Relaxed structures from a DFT study of interstitial H at the coincidence interface of B20 CoSi(001) with Ti(0001)

They can include metastable forms and reference structures, such as a clean host or a free molecule. Learned potentials proposed many of the starting structures, and made any amorphous part.

A periodic cell (Co72HSi72Ti60), relaxed in r2SCAN with the first 39 atoms held:
205
Lattice="8.7644 0 0 -4.3822 13.1466 0 -0.5568 0.8516 22.4265" pbc="T T T"
Ti 0.111 4.222 18.52
Ti 4.551 6.603 18.522
Ti 4.428 11.947 18.452
Ti 4.497 1.356 18.684
Ti 0.084 9.249 18.672
Ti 2.911 4.484 18.986
Ti -1.334 6.698 18.956
Ti -2.708 9.281 19.018
Ti 7.466 1.507 19.138
Ti 1.796 1.921 19.108
Ti 3.014 9.566 19.143
Ti 6.134 4.07 19.152
Ti 1.827 7.018 19.178
Ti 1.752 12.111 19.162
Ti -1.797 12.254 19.228
Si -0.18 3.221 20.836
Si 4.22 3.202 20.804
Co 0.727 5.451 20.755
Co 5.112 5.558 20.763
Si 4.209 7.787 20.784
Co 0.681 0.978 20.904
Co 5.21 1.097 20.881
Si -0.12 7.792 20.871
Co 0.829 9.996 20.851
Co 5.079 10.062 20.914
Si 4.046 12.08 20.899
Si -0.081 12.095 21.037
Si 2.914 1.052 21.503
Si -1.48 5.448 21.462
Si 2.891 5.506 21.492
Si -1.456 9.915 21.501
Co 2.01 3.299 21.65
Co -2.36 7.752 21.628
Co 6.377 3.297 21.727
Co 2.012 7.764 21.725
Si 7.277 1.048 21.767
Si 2.903 9.891 21.763
Co -2.349 12.098 21.817
Co 1.991 12.1 21.922
Co 0.377 5.916 0.528
Co 4.765 5.944 0.514
Co 0.414 1.538 0.604
Co 4.75 1.516 0.559
Si 1.258 3.778 0.566
Si 5.625 3.788 0.572
Si 1.247 8.168 0.648
Si 5.658 8.184 0.616
Co 0.371 10.275 0.668
Co 4.773 10.345 0.682
Si -3.115 12.534 0.713
Si 1.23 12.552 0.732
Si 2.627 1.587 1.421
Co 3.501 3.724 1.444
Si -1.765 5.959 1.354
Si 2.628 5.953 1.396
Si 6.999 1.594 1.455
Co -0.879 3.723 1.461
Co -0.89 8.103 1.492
Co 3.509 8.105 1.517
Si -1.756 10.342 1.489
Si 2.631 10.347 1.547
Co -0.887 12.504 1.555
Co 3.5 12.506 1.585
Co 1.306 4.638 2.735
Co 5.682 4.646 2.727
Co 1.308 0.287 2.825
Co 5.682 0.286 2.827
Si 0.43 2.416 2.825
Si 4.805 2.416 2.818
Si 0.428 6.773 2.786
Si 4.825 6.779 2.795
Co 1.299 9.017 2.802
Co 5.684 9.023 2.794
Si 0.428 11.181 2.878
Si 4.824 11.186 2.89
Si -0.944 4.595 3.597
Si 3.448 4.592 3.602
Si -0.936 8.981 3.64
Si 3.441 0.23 3.683
Si 7.822 0.231 3.698
Co 2.579 2.457 3.691
Co 6.952 2.46 3.696
Co -1.812 6.83 3.655
Co 2.573 6.829 3.658
Si 3.456 8.98 3.66
Co -1.805 11.233 3.729
Co 2.572 11.234 3.743
Co 0.379 5.908 4.922
Co 4.771 5.911 4.934
Co 0.382 1.546 4.996
Co 4.768 1.546 4.995
Si 1.249 3.769 4.992
Si 5.631 3.774 5.004
Si 1.26 8.16 4.993
Si 5.644 8.162 5.01
Co 0.378 10.312 4.997
Co 4.77 10.314 5.007
Si -3.126 12.554 5.077
Si 1.254 12.555 5.073
Si -1.764 5.96 5.787
Si 2.632 5.952 5.778
Co -0.892 8.126 5.847
Si 2.621 1.589 5.867
Si 6.999 1.59 5.873
Co -0.891 3.714 5.864
Co 3.5 3.715 5.866
Co 3.501 8.115 5.857
Si -1.76 10.373 5.866
Si 2.641 10.365 5.862
Co -0.888 12.512 5.936
Co 3.496 12.503 5.947
Co 1.308 4.639 7.107
Co 5.687 4.645 7.137
Si 0.438 6.793 7.113
Co 1.321 9.041 7.122
Co 1.312 0.278 7.223
Co 5.701 0.275 7.229
Si 4.819 6.797 7.18
Co -3.078 9.04 7.159
Si 0.427 2.409 7.254
Si 4.819 2.416 7.272
Si 0.441 11.194 7.251
Si 4.818 11.19 7.309
Si -0.962 4.597 7.967
Si 3.459 4.61 7.985
Co 2.591 6.804 7.962
Co -1.811 6.874 7.984
Si -0.94 8.989 7.984
Si 3.475 8.971 8.021
Co 2.597 2.467 8.102
Co 6.947 2.484 8.145
Co -1.813 11.232 8.131
Co 2.586 11.187 8.13
Si -0.935 13.364 8.106
Si 3.451 13.35 8.114
Co 0.35 5.92 9.188
Co 4.775 5.914 9.308
Si 1.287 8.13 9.274
Co 0.385 10.237 9.331
Co 0.376 1.546 9.426
Co 4.766 1.524 9.449
Si 1.244 3.815 9.403
Si 5.684 8.111 9.528
Co 4.782 10.243 9.454
Si 1.262 12.463 9.55
Si 5.641 3.775 9.637
Si -3.099 12.53 9.681
Si -1.729 5.99 10.073
Co 3.453 7.955 10.142
Co 3.425 3.895 10.228
Si 2.414 5.951 10.16
Co -0.775 8.04 10.199
Si -1.739 10.191 10.217
Si 2.604 1.603 10.277
Si 6.981 1.61 10.296
Co -0.854 3.782 10.28
Si 2.559 10.18 10.306
Co 3.467 12.374 10.325
Co -0.876 12.481 10.335
Ti 5.502 5.402 11.934
Ti 0.105 5.649 11.945
Ti 1.415 8.252 11.872
Ti 0.003 0.55 12.024
Ti 4.421 2.821 12.039
Ti 1.376 3.136 12.005
Ti 0.178 10.798 11.963
Ti 1.335 13.368 12.036
Ti 4.427 8.42 12.106
Ti -3.055 11.178 12.129
Ti -1.418 8.527 12.396
Ti 7.323 3.204 12.479
Ti -1.479 13.531 12.513
Ti 2.952 5.804 12.576
Ti 3.013 11.143 12.623
H 4.47 1.221 12.916
Ti -1.52 6.361 14.181
Ti 7.269 1.098 14.322
Ti 2.925 3.728 14.315
Ti 1.153 6.84 14.308
Ti 2.871 8.993 14.303
Ti -3.17 9.483 14.339
Ti 1.224 1.569 14.351
Ti 5.561 4.169 14.371
Ti -1.423 11.608 14.397
Ti 1.195 12.044 14.429
Ti 0.232 4.232 14.581
Ti 4.633 6.851 14.601
Ti 0.23 9.468 14.644
Ti -4.111 12.133 14.701
Ti 4.631 1.554 14.773
Ti 2.828 5.705 16.389
Ti -1.578 8.263 16.448
Ti 7.194 3.017 16.479
Ti 2.776 10.906 16.475
Ti -1.578 13.549 16.586
Ti 1.855 3.109 16.702
Ti 6.267 5.631 16.684
Ti 0.192 6.169 16.724
Ti 1.841 8.341 16.746
Ti 0.182 0.921 16.793
Ti 4.487 8.751 16.789
Ti -2.531 10.906 16.782
Ti 1.901 13.555 16.794
Ti 4.501 3.515 16.864
Ti 0.108 11.405 16.9

A periodic cell (Co72HSi72Ti60), relaxed in r2SCAN with the first 39 atoms held:
205
Lattice="8.7644 0 0 -4.3822 13.1466 0 -0.5568 0.8516 22.4265" pbc="T T T"
Ti 0.111 4.222 18.52
Ti 4.551 6.603 18.522
Ti 4.428 11.947 18.452
Ti 4.497 1.356 18.684
Ti 0.084 9.249 18.672
Ti 2.911 4.484 18.986
Ti -1.334 6.698 18.956
Ti -2.708 9.281 19.018
Ti 7.466 1.507 19.138
Ti 1.796 1.921 19.108
Ti 3.014 9.566 19.143
Ti 6.134 4.07 19.152
Ti 1.827 7.018 19.178
Ti 1.752 12.111 19.162
Ti -1.797 12.254 19.228
Si -0.18 3.221 20.836
Si 4.22 3.202 20.804
Co 0.727 5.451 20.755
Co 5.112 5.558 20.763
Si 4.209 7.787 20.784
Co 0.681 0.978 20.904
Co 5.21 1.097 20.881
Si -0.12 7.792 20.871
Co 0.829 9.996 20.851
Co 5.079 10.062 20.914
Si 4.046 12.08 20.899
Si -0.081 12.095 21.037
Si 2.914 1.052 21.503
Si -1.48 5.448 21.462
Si 2.891 5.506 21.492
Si -1.456 9.915 21.501
Co 2.01 3.299 21.65
Co -2.36 7.752 21.628
Co 6.377 3.297 21.727
Co 2.012 7.764 21.725
Si 7.277 1.048 21.767
Si 2.903 9.891 21.763
Co -2.349 12.098 21.817
Co 1.991 12.1 21.922
Co 0.379 5.91 0.527
Co 4.767 5.939 0.513
Co 0.417 1.531 0.602
Co 4.752 1.509 0.558
Si 1.259 3.772 0.564
Si 5.627 3.782 0.571
Si 1.248 8.163 0.65
Si 5.66 8.179 0.617
Co 0.374 10.268 0.668
Co 4.776 10.338 0.683
Si -3.114 12.526 0.714
Si 1.232 12.545 0.733
Si 2.63 1.574 1.419
Co 3.504 3.714 1.442
Si -1.762 5.95 1.352
Si 2.631 5.945 1.394
Si 7.001 1.582 1.453
Co -0.876 3.712 1.459
Co -0.887 8.094 1.494
Co 3.512 8.096 1.517
Si -1.753 10.331 1.489
Si 2.632 10.336 1.547
Co -0.884 12.49 1.556
Co 3.504 12.493 1.585
Co 1.31 4.625 2.732
Co 5.687 4.632 2.724
Co 1.313 0.268 2.826
Co 5.688 0.268 2.829
Si 0.434 2.399 2.821
Si 4.809 2.398 2.814
Si 0.433 6.761 2.786
Si 4.829 6.766 2.793
Co 1.303 9.003 2.806
Co 5.689 9.009 2.798
Si 0.432 11.164 2.883
Si 4.828 11.169 2.893
Si -0.938 4.578 3.593
Si 3.453 4.574 3.598
Si -0.93 8.962 3.646
Si 3.446 0.205 3.684
Si 7.827 0.206 3.699
Co 2.585 2.434 3.686
Co 6.958 2.436 3.691
Co -1.806 6.814 3.655
Co 2.578 6.813 3.658
Si 3.46 8.962 3.664
Co -1.799 11.21 3.735
Co 2.578 11.21 3.749
Co 0.387 5.889 4.919
Co 4.778 5.892 4.929
Co 0.39 1.518 4.989
Co 4.776 1.518 4.989
Si 1.257 3.746 4.979
Si 5.637 3.749 4.991
Si 1.266 8.139 5.001
Si 5.651 8.142 5.014
Co 0.385 10.285 5.005
Co 4.775 10.289 5.013
Si -3.12 12.524 5.079
Si 1.26 12.525 5.078
Co -0.881 3.684 5.848
Si -1.754 5.936 5.782
Si 2.639 5.929 5.774
Si 2.63 1.554 5.857
Si 7.005 1.556 5.865
Co 3.508 3.684 5.85
Co -0.885 8.099 5.857
Co 3.505 8.092 5.864
Si -1.752 10.342 5.876
Si 2.646 10.335 5.875
Co -0.878 12.476 5.941
Co 3.504 12.468 5.951
Co 1.318 4.607 7.093
Co 5.703 4.61 7.116
Si 0.447 6.764 7.118
Co 1.329 9.007 7.143
Si 0.439 2.371 7.233
Si 4.834 6.773 7.164
Co -3.067 9.009 7.169
Co -3.058 13.386 7.223
Co 1.326 13.385 7.233
Si 4.83 2.379 7.257
Si 4.823 11.15 7.322
Si 0.448 11.156 7.273
Si -0.945 4.557 7.946
Si 3.466 4.574 7.958
Co -1.805 6.836 7.993
Co 2.598 6.766 7.973
Si -0.933 8.947 8.01
Si 3.485 8.921 8.047
Co 2.615 2.422 8.081
Co 6.963 2.442 8.121
Co -1.801 11.188 8.145
Si -0.921 13.327 8.11
Si 3.456 13.314 8.11
Co 2.593 11.151 8.153
Co 0.372 5.867 9.182
Co 4.798 5.867 9.254
Si 1.292 8.076 9.3
Co 0.39 1.509 9.401
Si 1.27 3.767 9.354
Co 0.394 10.191 9.367
Co 4.772 1.502 9.452
Co 4.787 10.192 9.477
Si 5.662 3.746 9.577
Si 5.696 8.045 9.589
Si 1.272 12.433 9.583
Si -3.093 12.497 9.656
Si -1.699 5.878 10.051
Co 3.451 3.857 10.19
Si 2.425 5.881 10.188
Co 3.467 7.872 10.182
Co -0.782 7.968 10.224
Si -1.734 10.158 10.239
Si 2.602 1.577 10.273
Si 6.983 1.586 10.285
Co -0.816 3.715 10.251
Si 2.579 10.142 10.325
Co 3.486 12.36 10.333
Co -0.878 12.47 10.345
Ti 5.333 5.659 11.79
Ti 1.369 8.277 11.899
Ti 0.051 0.621 11.985
Ti 4.385 2.768 12.042
Ti 1.432 3.222 11.956
Ti 0.089 5.692 11.971
Ti 0.182 10.831 11.981
Ti 4.388 8.521 12.122
Ti -3.02 11.229 12.14
Ti 1.305 13.427 12.078
Ti -1.457 8.581 12.42
Ti 7.406 3.21 12.47
H 5.715 3.98 12.525
Ti -1.397 13.566 12.535
Ti 2.9 5.871 12.63
Ti 3.014 11.221 12.609
Ti -1.53 6.401 14.189
Ti 7.274 1.144 14.313
Ti 1.238 1.604 14.322
Ti 2.933 3.751 14.326
Ti 1.126 6.888 14.338
Ti 2.846 9.05 14.314
Ti 5.552 4.229 14.363
Ti -3.189 9.536 14.361
Ti -1.422 11.65 14.405
Ti 1.188 12.092 14.435
Ti 0.244 4.265 14.571
Ti 4.619 6.911 14.594
Ti 4.615 1.577 14.711
Ti 0.213 9.51 14.663
Ti -4.119 12.176 14.698
Ti 2.83 5.719 16.388
Ti -1.586 8.281 16.448
Ti 7.198 3.051 16.461
Ti 2.772 10.935 16.477
Ti -1.578 13.574 16.575
Ti 1.85 3.124 16.697
Ti 6.254 5.647 16.678
Ti 0.187 6.183 16.733
Ti 0.178 0.942 16.786
Ti 1.837 8.361 16.754
Ti 4.478 8.772 16.797
Ti -2.532 10.929 16.788
Ti 1.897 13.587 16.787
Ti 4.505 3.517 16.859
Ti 0.106 11.427 16.907

A slab (Co72HSi72Ti60, net moment 19.8 μB), relaxed in r2SCAN with the first 39 atoms held:
205
Lattice="8.7644 0 0 -4.3822 13.1466 0 0 0 33.56" pbc="T T F"
Ti 4.428 11.947 12.849
Ti 0.111 4.222 12.916
Ti 4.551 6.603 12.919
Ti 4.497 1.356 13.08
Ti 0.084 9.249 13.068
Ti 2.911 4.484 13.382
Ti -1.334 6.698 13.352
Ti -2.708 9.281 13.414
Ti 7.466 1.507 13.534
Ti 1.796 1.921 13.504
Ti 6.134 4.07 13.548
Ti 3.014 9.566 13.54
Ti 1.827 7.018 13.574
Ti 1.752 12.111 13.559
Ti -1.797 12.254 13.624
Si -0.18 3.221 15.232
Si 4.22 3.202 15.201
Co 0.727 5.451 15.152
Co 5.112 5.558 15.16
Si 4.209 7.787 15.181
Co 0.829 9.996 15.248
Co 0.681 0.978 15.3
Co 5.21 1.097 15.277
Si -0.12 7.792 15.267
Co 5.079 10.062 15.31
Si 4.046 12.08 15.295
Si -0.081 12.095 15.434
Si 2.914 1.052 15.899
Si -1.48 5.448 15.858
Si 2.891 5.506 15.888
Si -1.456 9.915 15.897
Co 2.01 3.299 16.046
Co -2.36 7.752 16.024
Co 6.377 3.297 16.123
Co 2.012 7.764 16.122
Si 7.277 1.048 16.164
Si 2.903 9.891 16.159
Co -2.349 12.098 16.213
Co 1.991 12.1 16.318
H 4.247 6.594 5.507
Ti 5.705 0.476 6.545
Ti 1.339 3.11 6.511
Ti 0.038 5.623 6.522
Ti 5.699 5.731 6.48
Ti 4.414 8.251 6.525
Ti 1.3 8.376 6.531
Ti 0.026 0.369 6.561
Ti 4.429 2.978 6.554
Ti 0.009 10.904 6.576
Ti -3.074 11.019 6.55
Ti 7.386 3.206 6.827
Ti 2.995 5.849 6.797
Ti 2.994 0.578 6.853
Ti -1.406 8.498 6.852
Ti 2.968 11.112 6.874
Ti 2.928 3.809 8.635
Ti -1.469 6.448 8.611
Ti 7.282 1.185 8.661
Ti 1.271 1.526 8.724
Ti 5.659 4.152 8.717
Ti 1.258 6.804 8.698
Ti 2.906 9.068 8.655
Ti -3.126 9.434 8.724
Ti -1.492 11.723 8.706
Ti 1.231 12.058 8.762
Ti 4.556 1.542 9.046
Ti 0.191 4.191 8.985
Ti 4.598 6.81 8.984
Ti 0.168 9.468 9.051
Ti 4.544 12.066 9.055
Ti 2.836 5.693 10.83
Ti 7.208 3.009 10.925
Ti -1.585 8.26 10.908
Ti 2.745 10.909 10.914
Ti 2.801 0.41 11.004
Ti 6.252 0.415 11.148
Ti 1.846 3.099 11.075
Ti 6.259 5.613 11.079
Ti 0.2 6.151 11.118
Ti 1.827 8.332 11.126
Ti -2.555 10.917 11.142
Ti 0.169 0.892 11.17
Ti 4.499 3.49 11.218
Ti 4.469 8.742 11.164
Ti 0.088 11.411 11.274
Co 4.208 6.795 17.34
Co -0.154 2.401 17.425
Co 4.192 2.366 17.384
Si 0.703 4.635 17.39
Si 5.064 4.641 17.401
Co -0.188 6.769 17.355
Si 5.096 9.033 17.445
Si 0.698 0.237 17.53
Si 5.06 0.257 17.549
Si 0.688 9.016 17.477
Co -0.199 11.127 17.488
Co 4.214 11.191 17.508
Si 2.067 2.446 18.24
Si 2.067 6.809 18.227
Si 6.438 6.813 18.188
Si 6.437 2.445 18.282
Co -1.435 4.572 18.285
Co 2.941 4.585 18.274
Co -1.449 8.947 18.324
Co 2.948 8.951 18.348
Si -2.322 11.182 18.319
Co 2.942 0.196 18.366
Co 7.321 0.207 18.408
Si 2.07 11.191 18.373
Co 0.751 1.141 19.632
Co 5.109 1.138 19.64
Si 4.243 3.276 19.64
Co 0.738 5.498 19.564
Co 5.125 5.504 19.559
Si -0.134 7.624 19.634
Si 4.263 7.63 19.637
Co 0.734 9.861 19.634
Co 5.122 9.864 19.631
Si -0.128 3.276 19.65
Si -0.137 12.021 19.705
Si 4.26 12.028 19.71
Si -1.5 5.454 20.439
Si 2.885 5.455 20.438
Si 2.876 1.08 20.496
Si 7.259 1.083 20.508
Co 2.017 3.324 20.513
Co 6.389 3.32 20.516
Co -2.37 7.678 20.507
Co 2.008 7.678 20.508
Si -1.499 9.816 20.483
Si 2.886 9.816 20.498
Co -2.368 12.072 20.552
Co 2.007 12.074 20.566
Co -0.182 2.403 21.804
Co 4.195 2.404 21.805
Si 0.69 4.637 21.837
Si 5.07 4.637 21.837
Co -0.185 6.764 21.791
Co 4.199 6.764 21.788
Co -0.188 11.143 21.825
Co 4.197 11.147 21.826
Si 0.69 0.255 21.87
Si 5.066 0.255 21.874
Si 0.691 8.998 21.859
Si 5.076 8.999 21.858
Co 2.928 0.206 22.737
Co 7.312 0.206 22.737
Si 2.057 2.449 22.665
Si 6.439 2.45 22.667
Co -1.451 4.587 22.711
Co 2.931 4.587 22.712
Si 2.061 6.817 22.654
Si 6.443 6.817 22.654
Co -1.453 8.959 22.727
Co 2.929 8.958 22.728
Si -2.322 11.201 22.682
Si 2.061 11.2 22.686
Co 0.748 1.135 24.005
Co 5.13 1.135 24.005
Co 0.747 5.511 23.989
Co 5.129 5.511 23.989
Co 0.747 9.888 24.005
Co 5.13 9.889 24.004
Si -0.143 3.273 24.067
Si 4.238 3.273 24.067
Si -0.142 7.644 24.064
Si 4.241 7.644 24.064
Si -0.143 12.032 24.079
Si 4.241 12.033 24.079
Si 2.872 1.068 24.889
Si 7.255 1.067 24.89
Co 1.992 3.296 24.891
Co 6.374 3.296 24.891
Si -1.509 5.447 24.876
Si 2.873 5.447 24.876
Co -2.39 7.672 24.889
Co 1.992 7.672 24.889
Si -1.508 9.826 24.888
Si 2.875 9.825 24.888
Co -2.39 12.056 24.901
Co 1.992 12.056 24.901
Co -0.149 2.364 26.171
Co 4.233 2.364 26.171
Co -0.148 6.74 26.166
Co 4.234 6.741 26.166
Co -0.148 11.123 26.177
Co 4.234 11.123 26.177
Si 0.722 0.216 26.438
Si 5.104 0.216 26.438
Si 0.723 4.598 26.432
Si 5.105 4.598 26.431
Si 0.724 8.975 26.435
Si 5.106 8.975 26.434
Co 2.91 0.156 27.013
Co 7.292 0.155 27.013
Co -1.471 4.538 27.005
Co 2.911 4.539 27.005
Co -1.47 8.915 27.01
Co 2.912 8.915 27.01
Si 2.091 2.366 27.055
Si 6.473 2.366 27.056
Si 2.092 6.743 27.051
Si 6.474 6.743 27.051
Si -2.29 11.124 27.061
Si 2.092 11.124 27.061

A slab (Co72HSi72Ti60, net moment 19.8 μB), relaxed in r2SCAN with the first 39 atoms held:
205
Lattice="8.7644 0 0 -4.3822 13.1466 0 0 0 33.56" pbc="T T F"
Ti 4.428 11.947 12.849
Ti 0.111 4.222 12.916
Ti 4.551 6.603 12.919
Ti 4.497 1.356 13.08
Ti 0.084 9.249 13.068
Ti 2.911 4.484 13.382
Ti -1.334 6.698 13.352
Ti -2.708 9.281 13.414
Ti 7.466 1.507 13.534
Ti 1.796 1.921 13.504
Ti 6.134 4.07 13.548
Ti 3.014 9.566 13.54
Ti 1.827 7.018 13.574
Ti 1.752 12.111 13.559
Ti -1.797 12.254 13.624
Si -0.18 3.221 15.232
Si 4.22 3.202 15.201
Co 0.727 5.451 15.152
Co 5.112 5.558 15.16
Si 4.209 7.787 15.181
Co 0.829 9.996 15.248
Co 0.681 0.978 15.3
Co 5.21 1.097 15.277
Si -0.12 7.792 15.267
Co 5.079 10.062 15.31
Si 4.046 12.08 15.295
Si -0.081 12.095 15.434
Si 2.914 1.052 15.899
Si -1.48 5.448 15.858
Si 2.891 5.506 15.888
Si -1.456 9.915 15.897
Co 2.01 3.299 16.046
Co -2.36 7.752 16.024
Co 6.377 3.297 16.123
Co 2.012 7.764 16.122
Si 7.277 1.048 16.164
Si 2.903 9.891 16.159
Co -2.349 12.098 16.213
Co 1.991 12.1 16.318
H 1.569 10.209 5.595
Ti 5.705 0.498 6.548
Ti 4.418 2.987 6.548
Ti 1.333 3.106 6.504
Ti 0.052 5.642 6.518
Ti 5.718 5.729 6.499
Ti 4.408 8.271 6.545
Ti 1.345 8.457 6.51
Ti -3.071 11.043 6.548
Ti 0 0.361 6.556
Ti 0.009 10.916 6.556
Ti 2.999 0.569 6.84
Ti 7.384 3.212 6.819
Ti 2.999 5.854 6.839
Ti -1.383 8.484 6.845
Ti 2.918 11.051 6.832
Ti 2.921 3.813 8.637
Ti -1.463 6.444 8.617
Ti 7.284 1.2 8.666
Ti 1.275 1.515 8.711
Ti 5.656 4.142 8.716
Ti 1.262 6.815 8.688
Ti 2.924 9.067 8.681
Ti -3.107 9.434 8.713
Ti -1.489 11.73 8.71
Ti 1.239 12.066 8.753
Ti 4.547 1.543 9.045
Ti 0.19 4.187 8.981
Ti 4.606 6.804 8.985
Ti 0.184 9.474 9.046
Ti 4.529 12.057 9.041
Ti 2.837 5.697 10.827
Ti 7.209 3.013 10.929
Ti -1.576 8.262 10.91
Ti 2.743 10.911 10.921
Ti 2.801 0.41 11.009
Ti 6.247 0.417 11.145
Ti 1.843 3.096 11.071
Ti 6.261 5.614 11.082
Ti 0.203 6.15 11.115
Ti 1.825 8.333 11.129
Ti -2.561 10.917 11.135
Ti 0.166 0.886 11.161
Ti 4.497 3.491 11.215
Ti 4.474 8.738 11.167
Ti 0.086 11.409 11.269
Co 4.208 6.795 17.34
Co -0.154 2.401 17.425
Co 4.192 2.366 17.384
Si 0.703 4.636 17.39
Si 5.064 4.641 17.4
Co -0.188 6.769 17.355
Si 5.096 9.033 17.445
Si 0.698 0.237 17.53
Si 5.06 0.257 17.549
Si 0.688 9.016 17.477
Co -0.199 11.127 17.488
Co 4.214 11.191 17.508
Si 2.067 2.446 18.24
Si 2.067 6.809 18.227
Si 6.438 6.813 18.188
Si 6.437 2.445 18.281
Co -1.435 4.572 18.285
Co 2.941 4.585 18.274
Co -1.449 8.947 18.324
Co 2.948 8.951 18.348
Si -2.322 11.182 18.319
Co 2.942 0.196 18.366
Co 7.322 0.207 18.408
Si 2.07 11.191 18.373
Co 0.751 1.141 19.632
Co 5.109 1.138 19.64
Si 4.244 3.276 19.64
Co 0.738 5.498 19.564
Co 5.125 5.504 19.559
Si -0.134 7.625 19.634
Si 4.263 7.63 19.637
Co 0.734 9.861 19.635
Co 5.122 9.864 19.631
Si -0.128 3.276 19.65
Si -0.136 12.021 19.704
Si 4.26 12.028 19.71
Si -1.501 5.454 20.439
Si 2.885 5.455 20.438
Si 2.876 1.08 20.496
Si 7.259 1.083 20.508
Co 2.017 3.324 20.512
Co 6.389 3.32 20.516
Co -2.37 7.678 20.507
Co 2.008 7.678 20.508
Si -1.499 9.816 20.483
Si 2.886 9.816 20.498
Co -2.368 12.072 20.552
Co 2.007 12.074 20.566
Co -0.182 2.403 21.804
Co 4.195 2.404 21.805
Si 0.69 4.637 21.836
Si 5.07 4.637 21.837
Co -0.185 6.764 21.791
Co 4.199 6.764 21.789
Co -0.188 11.143 21.825
Co 4.197 11.147 21.826
Si 0.69 0.255 21.869
Si 5.066 0.255 21.874
Si 0.691 8.998 21.859
Si 5.076 8.999 21.858
Co 2.928 0.206 22.736
Co 7.312 0.207 22.737
Si 2.057 2.449 22.665
Si 6.439 2.45 22.667
Co -1.451 4.587 22.711
Co 2.931 4.587 22.712
Si 2.061 6.817 22.654
Si 6.443 6.817 22.654
Co -1.453 8.959 22.727
Co 2.929 8.958 22.728
Si -2.321 11.201 22.682
Si 2.061 11.201 22.686
Co 0.748 1.135 24.005
Co 5.13 1.135 24.005
Co 0.747 5.511 23.989
Co 5.129 5.511 23.989
Co 0.747 9.888 24.005
Co 5.13 9.889 24.004
Si -0.143 3.273 24.066
Si 4.239 3.273 24.067
Si -0.142 7.644 24.064
Si 4.241 7.644 24.064
Si -0.143 12.032 24.079
Si 4.241 12.033 24.079
Si 2.872 1.067 24.889
Si 7.254 1.068 24.889
Co 1.992 3.296 24.891
Co 6.374 3.296 24.891
Si -1.509 5.447 24.876
Si 2.873 5.447 24.876
Co -2.39 7.672 24.889
Co 1.992 7.672 24.889
Si -1.508 9.826 24.888
Si 2.875 9.825 24.888
Co -2.39 12.056 24.901
Co 1.992 12.056 24.901
Co -0.149 2.364 26.171
Co 4.233 2.364 26.171
Co -0.148 6.74 26.166
Co 4.234 6.741 26.166
Co -0.148 11.123 26.178
Co 4.234 11.123 26.177
Si 0.722 0.217 26.438
Si 5.104 0.216 26.438
Si 0.723 4.598 26.432
Si 5.105 4.598 26.431
Si 0.724 8.974 26.435
Si 5.106 8.975 26.434
Co 2.91 0.156 27.013
Co 7.292 0.155 27.013
Co -1.471 4.538 27.005
Co 2.911 4.538 27.005
Co -1.47 8.915 27.01
Co 2.912 8.915 27.01
Si 2.091 2.366 27.056
Si 6.473 2.366 27.055
Si 2.092 6.743 27.052
Si 6.474 6.743 27.051
Si -2.29 11.124 27.061
Si 2.092 11.124 27.061
